Relaxed structures: Fm-3m Mg2Si(110) on F-43m CdTe(110)

1 cell of Mg2Si(110) on 1 of CdTe(110), with [1-10] along [1-10]; the film is strained by +3.2% and +3.2% in the plane and −1.3% along its normal. The learned potential PET-MAD placed the film on the substrate, for up to three pairs of terminations. DFT then relaxed up to 6 Å on each side of the interface, with the rest of the substrate held and the rest of the film rigid, and the same atoms of each slab alone.

The interface (10 Cd, 20 Mg, 10 Si and 10 Te atoms), relaxed in r2SCAN+rVV10:
50
Lattice="4.6152 0 0 0 6.5269 0 0 0 57.6" pbc="T T F"
Te 4.613 5.041 7.267
Cd 2.304 3.733 8.073
Cd 4.614 6.459 9.687
Te 2.305 1.579 9.815
Cd 2.308 3.264 12.078
Te 0 4.895 12.078
Cd 0 0 14.385
Te 2.308 1.632 14.385
Cd 2.308 3.264 16.693
Te 0 4.895 16.693
Cd 0 0 19
Te 2.308 1.632 19
Cd 2.308 3.264 21.308
Te 0 4.895 21.308
Cd 0 0 23.616
Te 2.308 1.632 23.616
Cd 2.311 3.308 25.871
Te 0.003 4.916 25.921
Te 2.317 1.663 28.216
Cd 0.01 6.37 28.36
Mg 2.318 3.46 30.453
Si 0.01 5.065 30.605
Mg 2.318 0.048 30.69
Si 2.317 1.843 32.719
Mg 0.01 3.426 32.744
Mg 0.01 0.219 32.759
Mg 2.317 0.185 34.943
Mg 2.317 3.473 34.943
Si 0.009 5.086 34.949
Mg 0.009 0.205 37.153
Si 2.316 1.827 37.154
Mg 0.008 3.449 37.154
Mg 2.316 0.185 39.359
Mg 2.317 3.469 39.359
Si 0.009 5.09 39.359
Mg 0.009 0.205 41.564
Si 2.316 1.827 41.564
Mg 0.008 3.449 41.565
Mg 2.316 0.185 43.77
Mg 2.317 3.469 43.769
Si 0.009 5.09 43.77
Mg 0.009 0.205 45.975
Si 2.316 1.827 45.975
Mg 0.008 3.449 45.975
Mg 2.317 0.207 48.189
Mg 2.318 3.449 48.188
Si 0.009 5.09 48.228
Mg 0.009 0.365 50.256
Mg 0.01 3.278 50.251
Si 2.317 1.827 50.373

The strained slab of Fm-3m Mg2Si(110) alone (20 Mg and 10 Si atoms), relaxed in r2SCAN+rVV10:
30
Lattice="4.6152 0 0 0 6.5269 0 0 0 33.6" pbc="T T F"
Si 0.009 5.09 6.902
Mg 2.317 0.014 7.031
Mg 2.316 3.63 7.024
Si 2.314 1.827 9.048
Mg 0.009 0.183 9.092
Mg 0.007 3.471 9.091
Mg 2.316 0.167 11.291
Mg 2.315 3.482 11.288
Si 0.009 5.089 11.32
Mg 0.007 0.205 13.479
Si 2.313 1.826 13.479
Mg 0.005 3.448 13.479
Mg 2.313 0.185 15.685
Mg 2.314 3.468 15.684
Si 0.006 5.09 15.684
Mg 0.007 0.205 17.889
Si 2.313 1.826 17.89
Mg 0.005 3.448 17.89
Mg 2.313 0.185 20.096
Mg 2.314 3.468 20.095
Si 0.006 5.09 20.095
Mg 0.007 0.205 22.3
Si 2.313 1.826 22.301
Mg 0.005 3.448 22.301
Mg 2.314 0.206 24.514
Mg 2.315 3.448 24.514
Si 0.006 5.09 24.553
Mg 0.006 0.365 26.582
Mg 0.007 3.278 26.576
Si 2.314 1.827 26.698
